Relaxed structures from a DFT study of GaEt3 adsorbed on Si(100)-(2×1), with one NH2 and one H on each dimer, and every NH2 on the same side of the row

They can include metastable forms and reference structures, such as a clean host or a free molecule. Learned potentials proposed many of the starting structures, and made any amorphous part.

A slab (C6GaH43N4Si56), relaxed in r2SCAN+rVV10 with the first 32 atoms held:
110
Lattice="10.8715 0 0 0 10.8715 0 0 0 32" pbc="T T F"
H 0.806 0.806 5.006
H 6.239 0.804 5
H 1.912 1.912 5.006
H 7.35 1.914 5
H 3.524 3.524 5.006
H 8.957 3.522 5
H 4.63 4.63 5.006
H 10.068 4.632 5
H 0.804 6.239 5
H 6.242 6.242 5.006
H 7.348 7.348 5.006
H 1.914 7.35 5
H 3.522 8.957 5
H 8.959 8.959 5.006
H 4.632 10.068 5
H 10.066 10.066 5.006
Si 0 0 5.928
Si 5.436 0 5.928
Si 2.718 2.718 5.928
Si 8.154 2.718 5.928
Si 0 5.436 5.928
Si 5.436 5.436 5.928
Si 2.718 8.154 5.928
Si 8.154 8.154 5.928
Si 4.077 1.359 7.287
Si 9.513 1.359 7.287
Si 1.359 4.077 7.287
Si 6.795 4.077 7.287
Si 4.077 6.795 7.287
Si 9.513 6.795 7.287
Si 1.359 9.513 7.287
Si 6.795 9.513 7.287
Si 8.131 0.027 8.645
Si 5.462 2.701 8.644
Si 10.844 2.742 8.643
Si 8.167 5.415 8.646
Si 2.698 5.461 8.645
Si 0.027 8.135 8.642
Si 5.412 8.175 8.647
Si 2.741 10.84 8.64
Si 1.351 1.346 9.905
Si 4.088 4.088 9.922
Si 6.784 6.791 9.932
Si 9.519 9.519 9.916
Si 6.796 1.366 10.084
Si 9.501 4.076 10.08
Si 1.368 6.804 10.081
Si 4.074 9.507 10.087
Si -0.001 0.004 11.249
Si 2.733 2.692 11.195
Si 8.167 8.15 11.22
Si 5.424 5.445 11.28
Si 8.151 2.719 11.498
Si 0.001 5.439 11.454
Si 2.727 8.149 11.506
Si 5.442 10.867 11.472
Si 1.445 3.988 12.645
Si 4.005 1.429 12.71
Si 9.451 6.868 12.711
Si 6.9 9.45 12.696
Si 1.285 9.588 12.736
Si 9.597 1.299 12.75
Si 6.72 4.155 12.759
Si 4.165 6.747 12.803
Si 2.217 0.514 13.943
Si 3.191 4.91 13.928
Si 10.358 8.66 13.939
Si 0.538 2.248 13.954
Si 4.913 3.211 13.954
Si 7.671 5.954 13.952
Si 6 7.706 13.995
Si 8.663 10.386 13.978
H 2.598 0.154 15.346
H 5.258 2.78 15.342
H 8.107 5.585 15.335
H 10.738 8.267 15.332
H 1.842 6.037 15.473
N 0.303 2.824 15.593
N 2.492 5.255 15.553
N 5.789 8.32 15.603
N 8.318 10.85 15.612
H 10.424 3.491 15.727
H 5.274 9.188 15.68
H 7.92 0.894 15.77
H 1.913 4.451 15.825
H 5.76 5.544 16.081
H 7.844 10.164 16.186
H 0.232 2.115 16.313
H 5.433 7.675 16.299
H 2.984 8.108 16.275
H 5.449 4.204 17.141
C 5.412 5.297 17.093
C 2.969 7.765 17.319
H 2.732 2.836 17.375
Ga 3.51 5.837 17.374
H 0.82 7.363 17.439
H 3.699 8.394 17.843
H 1.237 9.026 17.829
C 1.579 7.989 17.92
H 7.404 5.561 17.987
C 6.367 5.88 18.138
H 6.37 6.974 18.14
C 2.839 3.167 18.414
H 1.405 4.795 18.399
C 2.476 4.643 18.586
H 3.879 2.98 18.694
H 2.218 2.502 19.023
H 1.562 7.729 18.981
H 6.079 5.567 19.146
H 2.631 4.946 19.627

A slab (C6GaH43N4Si56), relaxed in r2SCAN+rVV10 with the first 32 atoms held:
110
Lattice="10.8715 0 0 0 10.8715 0 0 0 32" pbc="T T F"
H 0.806 0.806 5.006
H 6.239 0.804 5
H 1.912 1.912 5.006
H 7.35 1.914 5
H 3.524 3.524 5.006
H 8.957 3.522 5
H 4.63 4.63 5.006
H 10.068 4.632 5
H 0.804 6.239 5
H 6.242 6.242 5.006
H 7.348 7.348 5.006
H 1.914 7.35 5
H 3.522 8.957 5
H 8.959 8.959 5.006
H 4.632 10.068 5
H 10.066 10.066 5.006
Si 0 0 5.928
Si 5.436 0 5.928
Si 2.718 2.718 5.928
Si 8.154 2.718 5.928
Si 0 5.436 5.928
Si 5.436 5.436 5.928
Si 2.718 8.154 5.928
Si 8.154 8.154 5.928
Si 4.077 1.359 7.287
Si 9.513 1.359 7.287
Si 1.359 4.077 7.287
Si 6.795 4.077 7.287
Si 4.077 6.795 7.287
Si 9.513 6.795 7.287
Si 1.359 9.513 7.287
Si 6.795 9.513 7.287
Si 8.133 0.025 8.644
Si 5.462 2.701 8.644
Si 10.845 2.74 8.643
Si 8.166 5.414 8.646
Si 2.698 5.46 8.644
Si 0.03 8.133 8.642
Si 5.412 8.175 8.647
Si 2.742 10.839 8.64
Si 1.352 1.343 9.906
Si 4.089 4.09 9.924
Si 6.784 6.792 9.932
Si 9.522 9.517 9.914
Si 6.796 1.364 10.082
Si 9.502 4.075 10.079
Si 1.371 6.803 10.082
Si 4.074 9.507 10.089
Si 0.001 0 11.25
Si 2.736 2.688 11.195
Si 8.172 8.146 11.218
Si 5.421 5.451 11.282
Si 8.152 2.716 11.494
Si 0.003 5.437 11.454
Si 2.728 8.147 11.509
Si 5.444 10.866 11.471
Si 1.446 3.984 12.642
Si 9.598 1.297 12.748
Si 4.008 1.426 12.714
Si 6.719 4.152 12.748
Si 9.454 6.865 12.714
Si 6.904 9.449 12.69
Si 1.285 9.583 12.74
Si 4.166 6.753 12.815
Si 2.219 0.508 13.942
Si 3.188 4.91 13.925
Si 7.674 5.941 13.947
Si 10.356 8.659 13.945
Si 0.541 2.243 13.953
Si 4.915 3.215 13.951
Si 6.021 7.701 13.992
Si 8.662 10.386 13.977
H 2.6 0.154 15.346
H 5.276 2.803 15.34
H 8.088 5.569 15.336
H 10.729 8.262 15.339
H 1.742 5.961 15.418
N 2.459 5.246 15.541
N 0.307 2.804 15.598
N 5.882 8.314 15.609
N 8.313 10.856 15.609
H 10.453 3.498 15.732
H 5.349 9.17 15.71
H 7.911 0.899 15.762
H 1.943 4.41 15.837
H 3.153 8.229 15.949
H 5.574 5.329 16.164
H 7.833 10.169 16.179
H 0.186 2.084 16.3
H 5.569 7.66 16.317
C 2.862 7.944 16.969
H 1.765 7.989 16.981
C 5.279 5.426 17.219
Ga 3.38 6.044 17.326
H 0.344 5.299 17.545
H 4.825 3.318 17.573
H 5.962 6.173 17.642
H 6.521 3.72 17.836
H 3.112 9.982 17.765
C 5.498 4.096 17.943
H 4.504 8.936 18.03
C 3.411 8.951 17.982
H 2.345 4.003 18.485
C 0.752 5.471 18.548
C 2.229 5.082 18.636
H 0.604 6.532 18.763
H 5.298 4.196 19.012
H 3.057 8.724 18.991
H 0.12 4.909 19.243
H 2.599 5.274 19.649

A slab (C6GaH43N4Si56), relaxed in r2SCAN+rVV10 with the first 32 atoms held:
110
Lattice="10.8715 0 0 0 10.8715 0 0 0 32" pbc="T T F"
H 0.806 0.806 5.006
H 6.239 0.804 5
H 1.912 1.912 5.006
H 7.35 1.914 5
H 3.524 3.524 5.006
H 8.957 3.522 5
H 4.63 4.63 5.006
H 10.068 4.632 5
H 0.804 6.239 5
H 6.242 6.242 5.006
H 7.348 7.348 5.006
H 1.914 7.35 5
H 3.522 8.957 5
H 8.959 8.959 5.006
H 4.632 10.068 5
H 10.066 10.066 5.006
Si 0 0 5.928
Si 5.436 0 5.928
Si 2.718 2.718 5.928
Si 8.154 2.718 5.928
Si 0 5.436 5.928
Si 5.436 5.436 5.928
Si 2.718 8.154 5.928
Si 8.154 8.154 5.928
Si 4.077 1.359 7.287
Si 9.513 1.359 7.287
Si 1.359 4.077 7.287
Si 6.795 4.077 7.287
Si 4.077 6.795 7.287
Si 9.513 6.795 7.287
Si 1.359 9.513 7.287
Si 6.795 9.513 7.287
Si 8.131 0.027 8.644
Si 5.463 2.699 8.643
Si 10.845 2.742 8.641
Si 8.168 5.415 8.646
Si 2.698 5.461 8.645
Si 0.026 8.136 8.643
Si 5.412 8.174 8.646
Si 2.741 10.841 8.642
Si 1.351 1.348 9.907
Si 4.089 4.085 9.92
Si 6.786 6.792 9.931
Si 9.517 9.519 9.917
Si 6.795 1.364 10.085
Si 9.506 4.077 10.079
Si 1.367 6.806 10.082
Si 4.074 9.504 10.087
Si -0.001 0.003 11.247
Si 2.732 2.696 11.198
Si 8.164 8.152 11.224
Si 5.429 5.44 11.273
Si 8.156 2.718 11.492
Si 0.004 5.441 11.458
Si 2.725 8.148 11.508
Si 5.44 10.861 11.472
Si 9.595 1.295 12.747
Si 4.002 1.422 12.706
Si 1.447 3.993 12.654
Si 9.451 6.872 12.712
Si 6.892 9.447 12.706
Si 1.283 9.591 12.739
Si 6.729 4.152 12.75
Si 4.164 6.734 12.793
Si 2.21 0.521 13.947
Si 4.927 3.198 13.936
Si 3.209 4.894 13.937
Si 7.673 5.953 13.95
Si 10.355 8.664 13.944
Si 0.526 2.257 13.954
Si 5.988 7.693 13.994
Si 8.655 10.39 13.982
H 2.593 0.151 15.346
H 5.271 2.771 15.322
H 8.118 5.582 15.328
H 10.737 8.27 15.338
N 0.25 2.866 15.571
N 2.607 5.214 15.604
N 5.738 8.274 15.61
N 8.3 10.864 15.609
H 10.294 3.439 15.697
H 2.271 6.168 15.712
H 5.173 9.107 15.718
H 7.957 0.929 15.773
H 1.804 4.598 15.774
H 5.765 5.272 16
H 7.793 10.202 16.182
H 0.296 2.198 16.331
H 5.482 7.598 16.319
H 2.944 2.472 16.703
C 5.62 5.156 17.084
H 2.923 7.824 17.058
H 6.317 3.09 17.196
H 7.612 4.277 17.38
Ga 3.69 4.799 17.466
H 5.913 6.113 17.532
C 6.56 4.072 17.612
C 3.143 2.896 17.696
H 3.987 2.319 18.09
C 3.088 7.625 18.125
H 1.075 3.317 18.263
H 4.145 7.831 18.32
H 1.641 6.037 18.401
C 2.721 6.192 18.514
C 1.923 2.715 18.601
H 1.585 1.673 18.659
H 6.486 3.978 18.698
H 2.512 8.379 18.671
H 2.137 3.038 19.623
H 2.923 6.041 19.58

A slab (C6GaH43N4Si56), relaxed in r2SCAN+rVV10 with the first 32 atoms held:
110
Lattice="10.8715 0 0 0 10.8715 0 0 0 32" pbc="T T F"
H 0.806 0.806 5.006
H 6.239 0.804 5
H 1.912 1.912 5.006
H 7.35 1.914 5
H 3.524 3.524 5.006
H 8.957 3.522 5
H 4.63 4.63 5.006
H 10.068 4.632 5
H 0.804 6.239 5
H 6.242 6.242 5.006
H 7.348 7.348 5.006
H 1.914 7.35 5
H 3.522 8.957 5
H 8.959 8.959 5.006
H 4.632 10.068 5
H 10.066 10.066 5.006
Si 0 0 5.928
Si 5.436 0 5.928
Si 2.718 2.718 5.928
Si 8.154 2.718 5.928
Si 0 5.436 5.928
Si 5.436 5.436 5.928
Si 2.718 8.154 5.928
Si 8.154 8.154 5.928
Si 4.077 1.359 7.287
Si 9.513 1.359 7.287
Si 1.359 4.077 7.287
Si 6.795 4.077 7.287
Si 4.077 6.795 7.287
Si 9.513 6.795 7.287
Si 1.359 9.513 7.287
Si 6.795 9.513 7.287
Si 8.127 0.024 8.641
Si 5.451 2.696 8.646
Si 10.852 2.743 8.645
Si 8.179 5.418 8.643
Si 2.694 5.456 8.646
Si 0.023 8.122 8.641
Si 5.413 8.18 8.644
Si 2.745 10.852 8.643
Si 1.371 1.367 9.921
Si 4.068 4.074 9.93
Si 6.798 6.8 9.917
Si 9.505 9.5 9.905
Si 6.788 1.358 10.079
Si 9.521 4.086 10.082
Si 1.356 6.786 10.087
Si 4.078 9.517 10.086
Si 5.446 5.433 11.225
Si 8.151 8.157 11.247
Si 0.014 10.847 11.197
Si 2.712 2.724 11.272
Si 5.439 0 11.494
Si 8.156 2.722 11.458
Si 0.008 5.429 11.507
Si 2.724 8.142 11.473
Si 9.601 1.272 12.652
Si 6.732 4.152 12.714
Si 4.176 6.728 12.708
Si 9.436 6.873 12.735
Si 6.879 9.45 12.749
Si 1.285 9.574 12.707
Si 4.012 1.437 12.75
Si 1.448 4.018 12.793
Si 2.209 0.481 13.935
Si 0.491 2.176 13.929
Si 7.64 5.945 13.944
Si 10.365 8.67 13.946
Si 4.953 3.236 13.956
Si 3.268 4.979 13.999
Si 5.941 7.671 13.983
Si 8.683 10.409 13.959
H 2.562 0.055 15.319
H 5.401 2.859 15.332
H 8.026 5.553 15.338
H 10.75 8.289 15.341
N 8.416 0.147 15.579
N 10.732 2.504 15.583
H 10.24 3.396 15.603
N 3.01 5.577 15.608
N 5.591 8.146 15.611
H 7.619 0.762 15.697
H 2.487 6.44 15.694
H 10.025 1.79 15.796
H 5.227 9.075 15.773
H 3.03 2.506 15.984
H 5.102 7.476 16.192
H 2.703 4.925 16.318
H 8.415 10.34 16.331
H 0.149 10.602 16.602
C 2.895 2.505 17.075
H 0.417 5.107 17.079
H 3.273 0.37 17.317
H 3.373 3.429 17.425
H 4.725 1.359 17.464
Ga 0.941 2.622 17.489
H 9.005 4.034 17.552
C 3.651 1.325 17.685
C 0.301 10.583 17.687
C 0.253 4.443 17.941
H 1.334 10.269 17.851
H 10.531 9.785 18.08
C 0.02 1.069 18.331
H 9.815 1.28 18.302
C 9.644 4.465 18.332
H 9.267 5.474 18.523
H 3.548 1.306 18.773
H 0.856 4.869 18.751
H 9.466 3.874 19.234
H 0.276 1.034 19.396

A slab (C6GaH43N4Si56), relaxed in r2SCAN+rVV10 with the first 32 atoms held:
110
Lattice="10.8715 0 0 0 10.8715 0 0 0 32" pbc="T T F"
H 0.806 0.806 5.006
H 6.239 0.804 5
H 1.912 1.912 5.006
H 7.35 1.914 5
H 3.524 3.524 5.006
H 8.957 3.522 5
H 4.63 4.63 5.006
H 10.068 4.632 5
H 0.804 6.239 5
H 6.242 6.242 5.006
H 7.348 7.348 5.006
H 1.914 7.35 5
H 3.522 8.957 5
H 8.959 8.959 5.006
H 4.632 10.068 5
H 10.066 10.066 5.006
Si 0 0 5.928
Si 5.436 0 5.928
Si 2.718 2.718 5.928
Si 8.154 2.718 5.928
Si 0 5.436 5.928
Si 5.436 5.436 5.928
Si 2.718 8.154 5.928
Si 8.154 8.154 5.928
Si 4.077 1.359 7.287
Si 9.513 1.359 7.287
Si 1.359 4.077 7.287
Si 6.795 4.077 7.287
Si 4.077 6.795 7.287
Si 9.513 6.795 7.287
Si 1.359 9.513 7.287
Si 6.795 9.513 7.287
Si 8.131 0.023 8.644
Si 5.454 2.697 8.643
Si 10.85 2.742 8.645
Si 8.18 5.415 8.643
Si 2.693 5.46 8.645
Si 0.022 8.129 8.643
Si 5.414 8.176 8.643
Si 2.74 10.852 8.644
Si 1.363 1.365 9.924
Si 4.072 4.078 9.922
Si 6.799 6.796 9.918
Si 9.512 9.509 9.919
Si 6.793 1.362 10.077
Si 9.519 4.084 10.083
Si 1.353 6.791 10.085
Si 4.072 9.509 10.077
Si 5.444 5.431 11.229
Si 8.155 8.154 11.245
Si 0.008 10.863 11.231
Si 2.712 2.729 11.252
Si 8.162 2.719 11.468
Si 0.009 5.428 11.502
Si 2.72 8.14 11.478
Si 5.438 10.864 11.467
Si 9.608 1.301 12.703
Si 4.008 1.421 12.708
Si 6.734 4.149 12.717
Si 4.17 6.724 12.715
Si 9.431 6.857 12.741
Si 6.872 9.452 12.726
Si 1.299 9.581 12.727
Si 1.451 4.019 12.775
Si 2.214 0.511 13.93
Si 4.949 3.2 13.919
Si 10.331 8.694 13.904
Si 0.507 2.224 13.982
Si 3.288 4.942 13.98
Si 7.624 5.95 13.951
Si 5.935 7.682 13.969
Si 8.646 10.43 13.956
H 2.615 0.141 15.32
H 5.328 2.824 15.319
H 7.99 5.563 15.349
H 10.696 8.333 15.333
N 8.35 0.104 15.581
N 0.149 2.638 15.626
N 3.125 5.421 15.642
N 5.591 8.18 15.598
H 7.883 0.998 15.671
H 5.085 9.05 15.71
H 10.677 3.568 15.828
H 2.635 6.286 15.834
H 0.437 5.551 16.016
H 2.516 8.61 16.096
H 10.514 1.95 16.17
H 5.17 7.48 16.198
H 7.934 10.314 16.225
H 2.803 4.713 16.29
H 8.175 8.203 16.845
H 9.803 5.702 16.914
C 0.01 5.878 16.97
C 2.229 8.486 17.149
Ga 0.359 7.816 17.226
H 1.763 10.585 17.526
H 2.9 7.719 17.554
H 9.906 9.939 17.677
H 3.447 10.181 17.838
C 8.43 8.358 17.898
C 2.422 9.802 17.907
H 0.537 4.014 18.023
C 0.624 5.098 18.14
C 9.837 8.923 18.078
H 1.689 5.32 18.264
H 7.654 9.005 18.322
H 8.326 7.382 18.378
H 2.194 9.683 18.969
H 0.14 5.359 19.085
H 10.084 9.008 19.143

The free adsorbate (C6GaH15), relaxed in r2SCAN+rVV10:
22
C6GaH15
Ga -0.052 0.1 -0.368
C -2.002 2.296 0.042
C -0.655 1.963 -0.601
H -2.299 3.335 -0.13
H -2.8 1.662 -0.35
H -1.979 2.142 1.123
H 0.131 2.624 -0.219
H -0.685 2.16 -1.679
C -0.687 -2.624 0.615
C -1.244 -1.206 0.506
H 0.253 -2.645 1.172
H -1.378 -3.305 1.12
H -0.477 -3.049 -0.37
H -2.197 -1.204 -0.036
H -1.491 -0.81 1.499
C 2.781 0.014 0.167
C 1.774 -0.411 -0.912
H 2.759 1.093 0.339
H 2.577 -0.469 1.126
H 3.808 -0.246 -0.106
H 1.837 -1.49 -1.076
H 2.027 0.071 -1.861
